Relaxed structures: P21 Te2O5(001) on I4/mmm KAgO(110)

3 cells of Te2O5(001) on 2 of KAgO(110), with [100] along [001]; the film is strained by +0.7% and −1.6% in the plane and −0.7% along its normal. The learned potential PET-MAD placed the film on the substrate, for up to three pairs of terminations. DFT then relaxed up to 6 Å on each side of the interface, with the rest of the substrate held and the rest of the film rigid, and the same atoms of each slab alone.

The interface (24 Ag, 24 K, 114 O and 36 Te atoms), relaxed in r2SCAN+rVV10:
198
Lattice="5.4058 0 0 0 13.8209 0 0 0 57.6" pbc="T T F"
K 0.003 2.284 7.024
K 2.707 4.626 7.027
K 2.706 9.194 7.024
K 0.004 11.537 7.027
O 2.706 2.049 7.308
O 0.004 4.86 7.305
Ag 0.001 6.909 7.298
O 0.003 8.96 7.308
O 2.707 11.771 7.305
Ag 2.704 13.819 7.298
Ag 2.705 2.085 9.355
Ag 0.003 4.83 9.353
Ag 0.002 8.995 9.355
Ag 2.706 11.74 9.353
Ag 2.703 0 11.421
O 2.703 2.047 11.4
O 0 4.864 11.4
Ag 0 6.91 11.421
O 0 8.957 11.4
O 2.703 11.774 11.4
K 0 2.214 11.567
K 2.703 4.697 11.567
K 2.703 9.124 11.567
K 0 11.607 11.567
K 2.703 2.214 14.05
K 0 4.697 14.05
K 0 9.124 14.05
K 2.703 11.607 14.05
Ag 0 0 14.197
O 0 2.047 14.217
O 2.703 4.864 14.217
Ag 2.703 6.91 14.197
O 2.703 8.957 14.217
O 0 11.774 14.217
Ag 0 2.067 16.264
Ag 2.703 4.843 16.264
Ag 2.703 8.977 16.264
Ag 0 11.754 16.264
Ag 0 0 18.331
O 0 2.047 18.311
O 2.703 4.864 18.311
Ag 2.703 6.91 18.331
O 2.703 8.957 18.311
O 0 11.774 18.311
K 2.703 2.214 18.478
K 0 4.697 18.478
K 0 9.124 18.478
K 2.703 11.607 18.478
K 0.026 2.213 21.025
K 2.758 4.67 20.97
O 0.045 4.88 21.042
Ag 0.025 6.937 21.038
K 2.712 9.128 21.002
K 0.009 11.622 21.006
O 0.005 8.985 21.07
O 2.73 2.021 21.378
O 2.714 11.757 21.411
Ag 2.722 13.797 21.381
Ag 0.188 4.911 23.079
Ag 0.014 9.058 23.122
Ag 2.737 2.014 23.45
Ag 2.705 11.692 23.483
O 0.319 4.975 25.085
O 0.03 9.089 25.141
K 2.98 4.839 25.17
Ag 0.149 7.024 25.154
Ag 2.704 13.772 25.445
K 2.74 8.994 25.538
K 0.047 11.61 25.487
O 2.767 2.02 25.561
O 2.683 11.677 25.628
K 0.11 2.578 25.711
O 3.201 6.911 26.906
O 3.661 3.797 27.59
O 3.999 13.164 27.637
Te 3.218 11.584 28.048
Te 3.068 2.152 28.122
Te 2.664 5.998 28.364
O 1.617 7.388 29.321
O 1.725 11.978 29.287
O 1.649 2.684 29.384
O 4.242 6.558 29.411
O 4.408 2.175 29.545
O 4.467 11.428 29.555
O 3.05 0.127 30.34
O 3.091 9.332 30.323
O 0.37 0.147 30.394
O 0.412 4.756 30.413
O 0.381 9.379 30.373
O 3.099 4.603 30.453
Te 1.701 8.185 31.019
Te 1.688 12.763 31.041
Te 1.662 3.502 31.109
Te 4.394 1.207 31.198
Te 4.422 5.838 31.191
Te 4.417 10.449 31.181
O 3.013 7.013 31.847
O 0.314 7.09 31.812
O 0.296 2.434 31.902
O 3.002 2.375 31.931
O 0.375 11.637 31.863
O 3.045 11.652 31.871
O 1.749 4.495 32.732
O 1.771 9.101 32.699
O 1.772 13.712 32.702
O 4.434 0.358 32.87
O 4.431 5.021 32.881
O 4.425 9.611 32.865
Te 3.039 4.101 34.089
Te 3.039 8.708 34.089
Te 3.039 13.315 34.089
O 2.703 1.177 34.895
O 2.703 5.784 34.895
O 2.703 10.391 34.895
O 1.231 3.515 35.019
O 1.231 8.122 35.019
O 1.231 12.728 35.019
Te 0.969 1.84 35.829
Te 0.969 6.447 35.829
Te 0.969 11.054 35.829
O 4.973 2.763 37.036
O 4.973 7.37 37.036
O 4.973 11.977 37.036
O 2.217 2.299 37.211
O 2.217 6.906 37.211
O 2.217 11.513 37.211
O 0.963 0.229 37.999
O 3.666 0.238 38.018
O 0.963 4.836 37.999
O 3.666 4.845 38.018
O 0.963 9.443 37.999
O 3.666 9.452 38.018
Te 4.989 3.631 38.675
Te 4.989 8.238 38.675
Te 4.989 12.845 38.675
Te 2.322 1.326 38.857
Te 2.322 5.933 38.857
Te 2.322 10.54 38.857
O 3.632 2.547 39.513
O 3.632 7.154 39.513
O 3.632 11.761 39.513
O 0.94 2.524 39.56
O 0.94 7.131 39.56
O 0.94 11.738 39.56
O 5.054 0.007 40.32
O 5.054 4.614 40.32
O 5.054 9.221 40.32
O 2.368 0.394 40.48
O 2.368 5.001 40.48
O 2.368 9.608 40.48
Te 0.957 4.101 41.663
Te 0.957 8.708 41.663
Te 0.957 13.315 41.663
O 0.62 1.177 42.47
O 0.62 5.784 42.47
O 0.62 10.391 42.47
O 4.555 3.515 42.594
O 4.555 8.122 42.594
O 4.555 12.728 42.594
Te 4.293 1.84 43.404
Te 4.293 6.447 43.404
Te 4.293 11.054 43.404
O 2.891 2.763 44.611
O 2.891 7.37 44.611
O 2.891 11.977 44.611
O 0.169 2.297 44.778
O 0.169 6.904 44.778
O 0.169 11.511 44.778
O 1.597 0.226 45.606
O 4.299 0.203 45.588
O 1.597 4.833 45.606
O 4.299 4.81 45.588
O 1.597 9.44 45.606
O 4.299 9.417 45.588
Te 2.922 3.606 46.289
Te 2.922 8.213 46.289
Te 2.922 12.82 46.289
Te 0.245 1.324 46.433
Te 0.245 5.931 46.433
Te 0.245 10.538 46.433
O 1.554 2.526 47.128
O 1.554 7.133 47.128
O 1.554 11.74 47.128
O 4.273 2.493 47.161
O 4.273 7.1 47.161
O 4.273 11.707 47.161
O 2.928 4.57 47.962
O 2.928 9.177 47.962
O 2.928 13.784 47.962
O 0.295 0.435 48.114
O 0.295 5.042 48.114
O 0.295 9.649 48.114
Te 4.299 4.402 49.339
Te 4.299 9.009 49.339
Te 4.299 13.616 49.339
O 3.872 1.298 50.22
O 3.872 5.905 50.22
O 3.872 10.512 50.22

The strained slab of P21 Te2O5(001) alone (90 O and 36 Te atoms), relaxed in r2SCAN+rVV10:
126
Lattice="5.4058 0 0 0 13.8209 0 0 0 36" pbc="T T F"
O 3.586 3.667 6.62
O 3.587 8.274 6.62
O 3.586 12.881 6.62
Te 3.131 2.123 7.391
Te 3.132 6.73 7.391
Te 3.132 11.338 7.391
O 1.738 2.674 8.651
O 1.739 7.281 8.65
O 1.739 11.889 8.651
O 4.492 2.188 8.771
O 4.493 6.796 8.771
O 4.493 11.403 8.771
O 0.422 0.13 9.636
O 3.122 0.147 9.598
O 0.422 4.737 9.636
O 3.122 4.754 9.598
O 0.422 9.344 9.636
O 3.122 9.361 9.598
Te 1.761 3.573 10.314
Te 1.761 8.18 10.313
Te 1.761 12.787 10.314
Te 4.487 1.248 10.442
Te 4.487 5.855 10.441
Te 4.487 10.462 10.441
O 0.437 2.435 11.12
O 3.131 2.47 11.141
O 0.437 7.043 11.119
O 3.131 7.077 11.141
O 0.437 11.65 11.12
O 3.132 11.684 11.141
O 1.834 4.529 11.963
O 1.834 9.136 11.963
O 1.833 13.744 11.964
O 4.498 0.408 12.119
O 4.497 5.014 12.119
O 4.497 9.621 12.119
Te 3.111 4.128 13.341
Te 3.111 8.735 13.341
Te 3.111 13.342 13.341
O 2.775 1.204 14.147
O 2.775 5.811 14.147
O 2.775 10.418 14.147
O 1.304 3.542 14.271
O 1.304 8.149 14.271
O 1.304 12.755 14.271
Te 1.042 1.867 15.081
Te 1.042 6.474 15.081
Te 1.042 11.081 15.081
O 5.045 2.79 16.288
O 5.045 7.397 16.288
O 5.045 12.004 16.288
O 2.289 2.326 16.463
O 2.289 6.933 16.463
O 2.289 11.54 16.463
O 1.036 0.256 17.251
O 3.739 0.265 17.27
O 1.036 4.863 17.251
O 3.739 4.872 17.27
O 1.036 9.47 17.251
O 3.739 9.479 17.27
Te 5.061 3.658 17.927
Te 5.061 8.265 17.927
Te 5.061 12.872 17.927
Te 2.395 1.353 18.109
Te 2.395 5.96 18.109
Te 2.395 10.567 18.109
O 1.013 2.551 18.812
O 3.705 2.574 18.765
O 1.013 7.158 18.812
O 3.705 7.181 18.765
O 1.013 11.765 18.812
O 3.705 11.788 18.765
O 5.126 0.034 19.572
O 5.126 4.641 19.572
O 5.126 9.248 19.572
O 2.441 0.421 19.732
O 2.441 5.028 19.732
O 2.441 9.635 19.732
Te 1.029 4.128 20.916
Te 1.029 8.735 20.916
Te 1.029 13.342 20.916
O 0.693 1.204 21.722
O 0.693 5.811 21.722
O 0.693 10.418 21.722
O 4.627 3.542 21.846
O 4.627 8.149 21.846
O 4.627 12.755 21.846
Te 4.365 1.867 22.656
Te 4.365 6.474 22.656
Te 4.365 11.081 22.656
O 2.963 2.79 23.863
O 2.963 7.397 23.863
O 2.963 12.004 23.863
O 0.241 2.324 24.03
O 0.241 6.931 24.03
O 0.241 11.538 24.03
O 4.372 0.23 24.84
O 4.372 4.837 24.84
O 4.372 9.444 24.84
O 1.669 0.253 24.858
O 1.669 4.86 24.858
O 1.669 9.467 24.858
Te 2.994 3.633 25.541
Te 2.994 8.24 25.541
Te 2.994 12.847 25.541
Te 0.318 1.351 25.685
Te 0.318 5.958 25.685
Te 0.318 10.565 25.685
O 4.345 2.52 26.413
O 1.627 2.553 26.38
O 4.345 7.127 26.413
O 1.627 7.16 26.38
O 4.345 11.734 26.413
O 1.627 11.767 26.38
O 3 4.597 27.214
O 3 9.204 27.214
O 3 13.811 27.214
O 0.367 0.462 27.366
O 0.367 5.069 27.366
O 0.367 9.676 27.366
Te 4.372 4.429 28.592
Te 4.372 9.036 28.592
Te 4.372 13.643 28.592
O 3.945 1.325 29.472
O 3.945 5.932 29.472
O 3.945 10.539 29.472
